Relaxed structures from a DFT study of a Ge dangling bond (backed by three Ge) near the interface of Al2O3 on Ge(001)

They can include metastable forms and reference structures, such as a clean host or a free molecule. Learned potentials proposed many of the starting structures, and made any amorphous part.

A reaction's end (Al52Ge96H5O90, charge +1), relaxed in r2SCAN:
243
Lattice="11.3521 0 0 0 11.3521 0 0.9681 0.4424 29.8057" pbc="T T T"
O 8.538 8.744 0.084
Ge 5.061 10.547 0.408
Ge 2.137 1.921 0.519
Ge 4.439 4.22 0.478
Ge 7.503 1.42 0.682
Ge 1.226 6.661 0.847
Ge 7.469 7.449 0.81
Ge 10.804 4.919 0.901
Ge 9.888 9.71 0.865
Ge 3.404 0.282 1.889
Ge 0.358 2.92 1.924
Ge 5.992 2.912 1.916
Ge 3.171 5.756 1.96
Ge 5.861 8.797 1.989
Ge 8.848 5.823 2.052
Ge 0.253 8.511 2.095
Ge 8.79 0.059 2.189
Ge 1.786 10.132 3.232
Ge 10.287 1.532 3.414
Ge 1.773 4.346 3.442
Ge 7.359 4.385 3.362
Ge 4.515 7.268 3.362
Ge 4.649 1.587 3.499
Ge 7.351 10.008 3.545
Ge 10.217 7.21 3.609
Ge 0.39 0.127 4.795
Ge 8.818 2.973 4.794
Ge 5.973 5.853 4.785
Ge 3.106 8.687 4.775
Ge 5.995 0.133 4.917
Ge 3.165 2.938 4.893
Ge 0.332 5.747 4.885
Ge 8.783 8.632 4.961
Ge 4.571 4.425 6.242
Ge 1.719 7.248 6.247
Ge 1.747 1.525 6.295
Ge 7.431 1.56 6.281
Ge 10.234 4.356 6.264
Ge 7.369 7.194 6.314
Ge 4.538 10.054 6.253
Ge 10.271 10.091 6.251
Ge 8.857 0.145 7.689
Ge 0.295 2.951 7.682
Ge 5.983 2.986 7.668
Ge 3.151 5.831 7.665
Ge 8.825 5.779 7.686
Ge 0.29 8.64 7.677
Ge 5.954 8.65 7.684
Ge 3.159 11.456 7.701
Ge 4.574 1.548 9.105
Ge 10.25 1.558 9.126
Ge 1.72 4.395 9.086
Ge 7.413 4.375 9.098
Ge 4.547 7.241 9.098
Ge 10.219 7.218 9.116
Ge 1.71 10.056 9.083
Ge 7.399 10.071 9.092
Ge 6.02 0.159 10.54
Ge 3.103 2.935 10.51
Ge 8.809 2.957 10.531
Ge 5.996 5.823 10.464
Ge 11.661 5.81 10.536
Ge 3.108 8.641 10.495
Ge 8.793 8.643 10.53
Ge 11.681 11.487 10.501
Ge 4.569 4.393 11.818
Ge 10.258 4.343 11.943
Ge 4.517 10.079 11.867
Ge 10.234 10.111 11.883
Ge 1.694 1.52 12.001
Ge 7.443 1.56 12.016
Ge 7.355 7.212 11.953
Ge 1.705 7.269 11.968
Ge 3.18 5.776 13.249
Ge 5.938 3.039 13.306
Ge 8.834 5.779 13.319
Ge 5.872 8.667 13.301
Ge 11.627 8.764 13.348
Ge 3.146 11.43 13.389
Ge 8.957 11.512 13.415
Ge 11.556 2.861 13.451
Ge 1.803 4.313 14.63
Ge 7.357 10.091 14.598
Ge 4.651 1.491 14.725
Ge 4.47 7.21 14.75
Ge 10.196 7.306 14.682
Ge 7.452 4.329 14.769
Ge 1.639 10.156 14.912
Ge 10.122 1.633 15.146
Ge 11.764 5.877 15.826
Ge 6.45 0.49 15.98
Ge 6.259 6.062 15.982
Ge 8.558 8.578 16.026
Ge 3.105 2.792 16.097
Ge 2.767 8.36 16.149
Ge 7.912 2.484 16.375
Ge 0.562 0.443 16.562
O 7.465 7.241 16.666
O 1.49 7.058 16.821
H 11.038 5.182 16.991
O 1.762 1.912 17.079
O 6.363 3.139 17.368
O 9.096 9.505 17.376
H 5.946 11.527 17.377
O 3.575 9.131 17.456
O 3.574 3.553 17.637
O 5.77 5.851 17.71
O 8.69 2.326 18.051
O 11.704 11 18.078
O 6.467 9.155 18.187
Al 5.234 4.229 18.389
Al 6.589 7.35 18.54
Al 1.828 3.146 18.565
Al 0.984 6.759 18.587
Al 4.773 9.178 18.681
O 1.673 5.086 18.806
Al 7.033 2.409 18.976
O 11.397 3.058 18.972
Al 8.338 9.372 18.983
O 5.761 1.273 19.213
O 1.264 8.329 19.186
O 10.741 6.21 19.326
O 8.128 7.576 19.386
Al 11.687 9.78 19.378
Al 9.854 2.221 19.527
O 5.047 7.678 19.567
O 6.593 3.952 19.726
O 4.351 4.778 19.819
O 10.051 9.165 19.831
O 4.441 10.393 19.921
Al 11.186 4.579 20.026
O 7.69 10.653 20.045
O 2.478 3.006 20.218
Al 6.006 11.29 20.216
O 8.092 1.885 20.341
Al 2.694 4.922 20.329
Al 9.772 7.435 20.322
O 10.248 0.696 20.544
O 9.75 3.74 20.673
O 1.343 10.699 20.691
Al 5.604 4.425 21.129
O 2.94 6.572 21.079
Al 3.08 10.475 21.082
O 1.045 4.961 21.282
Al 4.509 7.494 21.254
Al 8.536 11.665 21.34
Al 11.603 0.444 21.644
Al 8.387 3.122 21.597
O 5.636 6.123 21.696
O 11.155 7.379 21.718
O 8.76 6.973 21.814
Al 2.705 2.391 21.868
Al 1.383 6.611 21.924
O 3.428 0.652 22.018
O 3.498 8.988 21.999
O 6.24 11.516 21.994
O 4.543 3.302 22.056
O 6.225 8.51 22.112
O 0.946 1.899 22.322
O 7.239 4.203 22.343
Al 7.056 6.976 22.277
O 8.801 1.674 22.568
O 8.482 10.342 22.675
Al 4.885 0.599 23.064
Al 10.023 7.103 23.05
Al 6.742 9.872 23.102
O 11.248 10.894 23.149
O 2.554 3.255 23.5
O 1.708 6.702 23.589
Al 4.277 3.464 23.804
Al 3.835 9.063 23.753
O 7.376 6.432 23.949
O 5.093 10.377 23.879
Al 0.877 2.696 24.046
Al 9.738 10.253 23.966
Al 7.093 4.58 24.102
O 10.369 5.787 24.233
O 9.991 8.458 24.175
O 4.814 1.835 24.312
Al 8.85 1.833 24.277
O 10.279 2.893 24.439
O 4.411 7.602 24.407
O 5.282 4.77 24.533
Al 1.028 10.916 24.544
O 7.362 2.757 24.59
O 2.568 10.021 24.629
Al 12.117 5.921 24.723
O 7.122 9.114 24.834
O 9.012 11.572 25.004
O 1.3 1.236 25.052
O 0.856 4.241 25.201
Al 9.92 4.403 25.394
Al 4.867 6.331 25.443
Al 7.619 7.459 25.366
O 11.208 10.07 25.583
O 8.142 4.715 25.683
Al 10.706 8.257 25.927
Al 5.163 1.478 26.051
O 12.004 6.974 26.147
O 6.562 11.735 26.184
Al 7.29 3.243 26.344
Al 6.404 9.978 26.257
Al 3.226 10.152 26.346
O 9.027 7.632 26.401
O 3.706 0.587 26.452
O 6.315 6.873 26.47
Al 2.103 1.441 26.745
O 2.73 3.109 26.69
O 3.719 5.871 26.73
Al 8.376 11.68 26.741
O 5.639 2.982 26.832
O 8.485 2.148 26.959
Al 0.894 3.835 26.975
O 2.742 8.513 26.959
O 4.864 9.607 26.964
O 10.431 4.061 27.064
O 1.684 10.973 27.224
Al 2.12 6.844 27.275
O 7.894 9.96 27.325
Al 11.253 10.572 27.425
O 11.917 2.159 27.493
Al 3.434 4.352 27.646
O 10.696 8.906 27.648
O 9.967 11.736 27.593
Al 10.126 2.267 27.776
O 1.724 5.085 27.945
Al 8.965 8.665 27.92
Al 6.39 6.818 28.271
H 10.399 5.698 28.366
Al 3.901 8.634 28.4
H 10.593 6.31 28.77
O 6.272 5.18 28.873
O 7.989 7.47 28.895
H 5.575 10.51 28.863
O 2.607 1.356 28.998
O 2.551 7.343 28.97
Al 2.138 11.032 28.985
O 5.237 7.775 29.066
O 11.774 10.783 29.301
O 3.966 3.776 29.384
O 9.641 2.619 29.456
O 3.307 9.918 29.455
O 7.353 0.732 29.663

A reaction's end (Al52Ge96H5O90, charge +1), relaxed in HSE06:
243
Lattice="11.3521 0 0 0 11.3521 0 0.9681 0.4424 29.8057" pbc="T T T"
O 8.522 8.739 0.068
Ge 2.023 1.978 0.54
Ge 4.375 4.259 0.507
Ge 5.012 10.563 0.451
Ge 7.437 1.429 0.756
Ge 10.629 4.913 0.84
Ge 1.096 6.592 0.835
Ge 7.461 7.453 0.824
Ge 9.86 9.699 0.88
Ge 3.332 0.319 1.887
Ge 5.952 2.969 1.95
Ge 0.318 3.052 1.995
Ge 3.077 5.765 1.993
Ge 5.84 8.803 1.999
Ge 8.835 5.884 2.137
Ge 0.227 8.497 2.107
Ge 8.782 0.074 2.211
Ge 1.748 10.143 3.243
Ge 10.284 1.565 3.426
Ge 7.335 4.427 3.4
Ge 4.477 7.273 3.364
Ge 4.612 1.604 3.507
Ge 1.773 4.336 3.513
Ge 7.34 10.01 3.562
Ge 10.184 7.249 3.658
Ge 0.365 0.149 4.81
Ge 8.796 2.989 4.808
Ge 5.935 5.871 4.812
Ge 3.082 8.702 4.782
Ge 5.975 0.145 4.916
Ge 3.168 2.96 4.937
Ge 0.314 5.767 4.904
Ge 8.771 8.667 5.006
Ge 1.733 1.538 6.314
Ge 7.408 1.577 6.29
Ge 4.566 4.441 6.285
Ge 10.213 4.374 6.279
Ge 7.344 7.216 6.332
Ge 1.7 7.265 6.263
Ge 4.518 10.07 6.26
Ge 10.255 10.123 6.281
Ge 3.144 0.118 7.715
Ge 8.835 0.172 7.71
Ge 0.278 2.968 7.694
Ge 5.978 3.003 7.693
Ge 3.129 5.849 7.684
Ge 8.806 5.797 7.698
Ge 0.275 8.661 7.693
Ge 5.932 8.672 7.7
Ge 4.562 1.561 9.12
Ge 10.235 1.577 9.141
Ge 1.703 4.411 9.103
Ge 7.409 4.387 9.119
Ge 10.207 7.233 9.128
Ge 4.532 7.256 9.113
Ge 1.703 10.067 9.1
Ge 7.384 10.087 9.107
Ge 3.089 2.948 10.521
Ge 5.987 5.838 10.473
Ge 3.095 8.652 10.512
Ge 8.781 8.656 10.542
Ge 11.673 11.504 10.508
Ge 6.009 0.175 10.555
Ge 8.804 2.975 10.552
Ge 11.648 5.824 10.552
Ge 4.561 4.405 11.824
Ge 4.509 10.089 11.878
Ge 10.229 10.124 11.889
Ge 1.684 1.533 12.013
Ge 7.436 1.572 12.029
Ge 10.252 4.356 11.96
Ge 7.347 7.221 11.964
Ge 1.694 7.282 11.985
Ge 5.932 3.055 13.312
Ge 3.171 5.785 13.256
Ge 8.826 5.787 13.33
Ge 5.865 8.676 13.306
Ge 11.622 8.781 13.36
Ge 3.142 11.445 13.395
Ge 8.952 11.522 13.42
Ge 11.549 2.872 13.464
Ge 1.798 4.322 14.641
Ge 7.351 10.102 14.598
Ge 4.648 1.509 14.725
Ge 10.186 7.319 14.685
Ge 7.449 4.332 14.78
Ge 4.471 7.213 14.752
Ge 1.651 10.164 14.92
Ge 10.129 1.624 15.154
Ge 11.768 5.902 15.828
Ge 6.456 0.514 15.972
Ge 6.257 6.066 15.99
Ge 8.548 8.586 16.025
Ge 3.101 2.8 16.103
Ge 2.784 8.368 16.155
Ge 7.944 2.483 16.366
Ge 0.579 0.444 16.561
O 7.447 7.26 16.668
O 1.504 7.075 16.814
H 11.048 5.228 17.012
O 1.767 1.913 17.08
O 6.376 3.143 17.381
O 9.094 9.51 17.37
H 5.952 11.52 17.361
O 3.593 9.118 17.47
O 3.576 3.547 17.646
O 5.784 5.849 17.718
O 8.709 2.34 18.047
O 11.718 11.002 18.076
O 6.482 9.168 18.203
Al 5.255 4.222 18.39
Al 6.607 7.357 18.526
Al 1.847 3.148 18.565
Al 0.988 6.761 18.569
Al 4.789 9.178 18.687
O 1.684 5.093 18.799
Al 7.049 2.406 18.965
O 11.417 3.065 18.973
Al 8.344 9.378 18.971
O 5.784 1.271 19.227
O 1.257 8.323 19.186
O 10.748 6.209 19.314
O 8.145 7.581 19.37
Al 11.697 9.783 19.366
Al 9.874 2.23 19.518
O 5.077 7.68 19.57
O 6.613 3.939 19.743
O 4.367 4.764 19.823
O 10.059 9.175 19.818
O 4.458 10.389 19.931
Al 11.204 4.586 20.014
O 7.711 10.654 20.048
O 2.484 3.018 20.229
Al 6.027 11.285 20.215
O 8.121 1.876 20.327
Al 2.707 4.933 20.314
Al 9.783 7.446 20.288
O 10.283 0.705 20.549
O 9.768 3.743 20.665
O 1.363 10.691 20.698
Al 5.614 4.418 21.125
O 2.966 6.584 21.055
Al 3.101 10.47 21.089
O 1.059 4.987 21.267
Al 4.539 7.496 21.253
Al 8.574 11.667 21.315
Al 11.635 0.44 21.647
Al 8.396 3.121 21.571
O 5.651 6.112 21.7
O 11.176 7.414 21.681
O 8.774 6.992 21.798
Al 2.738 2.392 21.867
Al 1.402 6.642 21.879
O 3.447 0.649 22.022
O 3.519 8.991 22.017
O 6.245 11.489 21.998
O 4.566 3.288 22.062
O 6.235 8.491 22.112
O 0.981 1.89 22.337
O 7.26 4.195 22.344
Al 7.074 6.963 22.273
O 8.827 1.676 22.55
O 8.5 10.343 22.653
Al 10.051 7.146 22.999
Al 4.898 0.582 23.067
Al 6.753 9.869 23.075
O 11.279 10.898 23.167
O 2.589 3.242 23.512
O 1.734 6.728 23.542
Al 4.31 3.443 23.804
Al 3.851 9.062 23.772
O 7.39 6.413 23.945
Al 9.755 10.243 23.923
O 5.117 10.368 23.891
Al 0.919 2.682 24.041
Al 7.093 4.563 24.09
O 10.415 5.815 24.142
O 10.009 8.465 24.159
O 4.837 1.815 24.32
Al 8.887 1.817 24.256
O 10.301 2.896 24.43
O 4.419 7.598 24.425
O 5.299 4.753 24.543
O 7.396 2.725 24.566
O 2.597 10.05 24.649
Al 1.044 10.92 24.577
Al 0.806 5.945 24.676
O 7.145 9.099 24.805
O 9.065 11.553 24.978
O 1.304 1.247 25.083
O 0.846 4.251 25.16
Al 9.933 4.455 25.219
Al 7.632 7.453 25.353
Al 4.894 6.329 25.451
O 8.184 4.677 25.64
O 11.25 10.031 25.608
Al 10.717 8.236 25.904
Al 5.198 1.455 26.059
O 12.044 6.993 26.095
Al 6.401 9.945 26.224
O 6.601 11.705 26.159
Al 7.364 3.181 26.307
O 9.052 7.58 26.382
Al 3.241 10.196 26.368
O 3.706 0.636 26.498
O 6.342 6.872 26.468
O 3.75 5.901 26.741
Al 8.393 11.603 26.68
Al 2.081 1.477 26.788
O 5.738 2.928 26.828
O 2.682 3.15 26.756
O 8.61 2.105 26.895
Al 0.93 3.926 26.938
O 4.862 9.627 26.931
O 10.475 4.509 26.951
O 2.719 8.576 26.994
O 1.665 11.029 27.237
Al 2.134 6.9 27.276
O 7.903 9.902 27.276
O 11.756 2.3 27.404
Al 11.291 10.458 27.446
H 10.079 5.177 27.511
O 10.709 8.812 27.647
O 9.955 11.577 27.617
Al 3.402 4.421 27.692
Al 10.098 1.976 27.902
O 1.73 5.17 27.89
Al 8.971 8.623 27.922
Al 6.373 6.837 28.279
Al 3.879 8.665 28.438
O 6.192 5.214 28.89
O 8.007 7.427 28.897
H 5.585 10.516 28.89
O 2.435 1.434 29.001
O 2.557 7.367 28.991
O 5.254 7.843 29.047
Al 2.114 11.075 29.006
H 11.033 5.015 29.284
O 11.765 10.73 29.296
O 3.917 3.799 29.395
O 3.317 9.997 29.437
O 9.575 2.551 29.452
O 7.304 0.754 29.726

A reaction's end (Al52Ge96H5O90, charge +1), relaxed in HSE06 under constraints:
243
Lattice="11.3521 0 0 0 11.3521 0 0.9681 0.4424 29.8057" pbc="T T T"
O 8.551 8.745 0.088
Ge 5.048 10.543 0.432
Ge 2.134 1.929 0.525
Ge 4.424 4.227 0.481
Ge 7.486 1.427 0.675
Ge 7.469 7.472 0.798
Ge 1.243 6.698 0.851
Ge 9.887 9.721 0.857
Ge 10.819 4.954 0.997
Ge 3.394 0.287 1.902
Ge 5.983 2.92 1.918
Ge 0.372 2.929 1.956
Ge 3.171 5.762 1.973
Ge 5.867 8.804 2.007
Ge 8.818 5.843 2.065
Ge 0.251 8.533 2.102
Ge 8.79 0.075 2.18
Ge 1.787 10.142 3.246
Ge 10.285 1.536 3.424
Ge 7.348 4.386 3.373
Ge 4.521 7.272 3.373
Ge 4.65 1.591 3.507
Ge 1.784 4.361 3.466
Ge 7.365 10.017 3.55
Ge 10.22 7.212 3.609
Ge 0.389 0.134 4.806
Ge 8.817 2.979 4.8
Ge 5.972 5.856 4.799
Ge 3.109 8.693 4.782
Ge 6.002 0.137 4.921
Ge 3.171 2.945 4.904
Ge 0.335 5.758 4.897
Ge 8.787 8.637 4.967
Ge 1.748 1.532 6.304
Ge 7.434 1.565 6.289
Ge 4.576 4.429 6.258
Ge 10.233 4.362 6.271
Ge 7.371 7.201 6.322
Ge 1.723 7.256 6.257
Ge 4.542 10.061 6.259
Ge 10.275 10.092 6.258
Ge 8.858 0.146 7.696
Ge 0.295 2.958 7.689
Ge 5.987 2.991 7.679
Ge 3.151 5.835 7.674
Ge 8.827 5.786 7.694
Ge 0.293 8.646 7.688
Ge 5.955 8.657 7.693
Ge 3.163 11.463 7.707
Ge 4.578 1.552 9.115
Ge 10.252 1.561 9.132
Ge 1.721 4.4 9.096
Ge 7.418 4.378 9.108
Ge 4.55 7.243 9.106
Ge 10.224 7.221 9.126
Ge 1.718 10.061 9.091
Ge 7.403 10.074 9.102
Ge 6.024 0.163 10.549
Ge 3.104 2.937 10.518
Ge 8.811 2.959 10.539
Ge 5.999 5.826 10.472
Ge 11.664 5.812 10.547
Ge 3.109 8.642 10.503
Ge 8.796 8.644 10.54
Ge 11.688 11.493 10.504
Ge 4.571 4.394 11.825
Ge 4.522 10.078 11.874
Ge 10.241 10.115 11.885
Ge 1.697 1.522 12.01
Ge 7.448 1.561 12.026
Ge 10.263 4.342 11.951
Ge 7.359 7.21 11.964
Ge 1.706 7.272 11.98
Ge 5.94 3.041 13.313
Ge 3.181 5.776 13.258
Ge 8.839 5.775 13.328
Ge 5.875 8.665 13.307
Ge 11.63 8.769 13.356
Ge 3.15 11.43 13.392
Ge 8.966 11.513 13.418
Ge 11.555 2.857 13.46
Ge 1.801 4.311 14.637
Ge 7.363 10.094 14.595
Ge 4.647 1.498 14.728
Ge 10.195 7.311 14.689
Ge 7.452 4.329 14.778
Ge 4.475 7.207 14.756
Ge 1.65 10.155 14.918
Ge 10.123 1.628 15.156
Ge 11.775 5.891 15.834
Ge 6.456 0.5 15.97
Ge 6.261 6.063 15.995
Ge 8.551 8.578 16.033
Ge 3.097 2.79 16.107
Ge 2.778 8.358 16.157
Ge 7.914 2.489 16.378
Ge 0.571 0.439 16.561
O 7.458 7.248 16.666
O 1.509 7.062 16.818
H 11.052 5.212 17.012
O 1.759 1.909 17.078
O 6.363 3.142 17.373
O 9.092 9.496 17.381
H 5.958 11.511 17.364
O 3.593 9.121 17.458
O 3.568 3.546 17.642
O 5.782 5.847 17.718
O 8.691 2.336 18.045
O 11.707 10.987 18.066
O 6.473 9.153 18.203
Al 5.239 4.224 18.395
Al 6.595 7.351 18.546
Al 1.829 3.147 18.569
Al 0.982 6.754 18.585
Al 4.78 9.175 18.687
O 1.675 5.086 18.802
Al 7.032 2.399 18.97
O 11.398 3.061 18.971
Al 8.345 9.364 18.988
O 5.78 1.247 19.198
O 1.255 8.322 19.177
O 10.742 6.204 19.325
O 8.134 7.571 19.387
Al 11.688 9.775 19.37
Al 9.853 2.226 19.526
O 5.053 7.675 19.569
O 6.583 3.932 19.733
O 4.351 4.776 19.82
O 10.057 9.158 19.831
O 4.446 10.386 19.925
Al 11.187 4.576 20.023
O 7.703 10.646 20.051
O 2.477 3.008 20.22
Al 6.018 11.277 20.213
O 8.1 1.879 20.331
Al 2.694 4.921 20.325
Al 9.777 7.431 20.323
O 10.258 0.701 20.544
O 9.748 3.738 20.665
O 1.349 10.692 20.687
Al 5.6 4.422 21.13
O 2.939 6.57 21.077
Al 3.086 10.471 21.082
O 1.047 4.958 21.273
Al 4.51 7.489 21.252
Al 8.549 11.664 21.332
Al 11.614 0.44 21.639
Al 8.38 3.12 21.583
O 5.635 6.12 21.693
O 11.151 7.366 21.715
O 8.76 6.977 21.817
Al 2.71 2.39 21.868
Al 1.38 6.602 21.918
O 3.431 0.648 22.013
O 3.503 8.985 22.002
O 6.235 11.499 21.991
O 4.54 3.301 22.056
O 6.223 8.501 22.116
O 0.957 1.891 22.322
O 7.239 4.205 22.333
Al 7.056 6.971 22.276
O 8.799 1.676 22.555
O 8.484 10.342 22.668
Al 10.025 7.1 23.048
Al 4.884 0.589 23.058
Al 6.742 9.87 23.09
O 11.259 10.89 23.145
O 2.558 3.247 23.501
O 1.693 6.691 23.581
Al 4.28 3.454 23.801
Al 3.842 9.058 23.754
O 7.369 6.426 23.947
Al 9.744 10.249 23.948
O 5.096 10.371 23.878
Al 0.881 2.69 24.041
Al 7.09 4.576 24.091
O 10.366 5.787 24.235
O 9.998 8.459 24.166
O 4.814 1.825 24.303
Al 8.857 1.831 24.264
O 10.286 2.889 24.422
O 4.401 7.595 24.416
O 5.279 4.763 24.533
Al 1.033 10.913 24.544
O 7.365 2.752 24.56
O 2.575 10.022 24.628
Al 12.11 5.92 24.722
O 7.117 9.107 24.825
O 1.302 1.233 25.046
O 9.024 11.566 24.982
O 0.851 4.239 25.196
Al 9.921 4.39 25.381
Al 4.862 6.323 25.445
Al 7.607 7.455 25.359
O 11.216 10.063 25.578
O 8.143 4.7 25.663
Al 10.701 8.256 25.915
Al 5.168 1.468 26.041
O 12.005 6.981 26.14
Al 6.397 9.975 26.239
O 6.567 11.726 26.16
Al 7.298 3.223 26.31
Al 3.224 10.16 26.344
O 9.019 7.63 26.385
O 3.702 0.596 26.455
O 6.309 6.869 26.469
Al 2.095 1.446 26.734
O 2.719 3.114 26.707
O 3.709 5.873 26.734
Al 8.383 11.668 26.708
O 5.663 2.958 26.818
O 8.501 2.132 26.907
Al 0.88 3.835 26.969
O 2.737 8.522 26.964
O 4.859 9.616 26.955
O 10.423 4.053 27.051
O 1.681 10.981 27.217
Al 2.113 6.854 27.273
O 7.888 9.96 27.305
Al 11.25 10.566 27.414
O 11.908 2.158 27.48
O 10.679 8.905 27.633
O 9.963 11.727 27.579
Al 3.391 4.371 27.661
Al 10.118 2.258 27.756
O 1.701 5.095 27.941
Al 8.952 8.664 27.893
Al 6.379 6.828 28.27
H 10.406 5.688 28.43
Al 3.897 8.644 28.392
H 10.589 6.327 28.793
O 6.263 5.202 28.895
O 7.981 7.489 28.893
H 5.57 10.489 28.89
O 2.576 1.363 29.026
O 2.55 7.339 28.971
Al 2.131 11.037 28.976
O 5.229 7.787 29.059
O 11.772 10.768 29.287
O 9.604 2.611 29.425
O 3.952 3.785 29.394
O 3.298 9.925 29.445
O 7.322 0.739 29.698
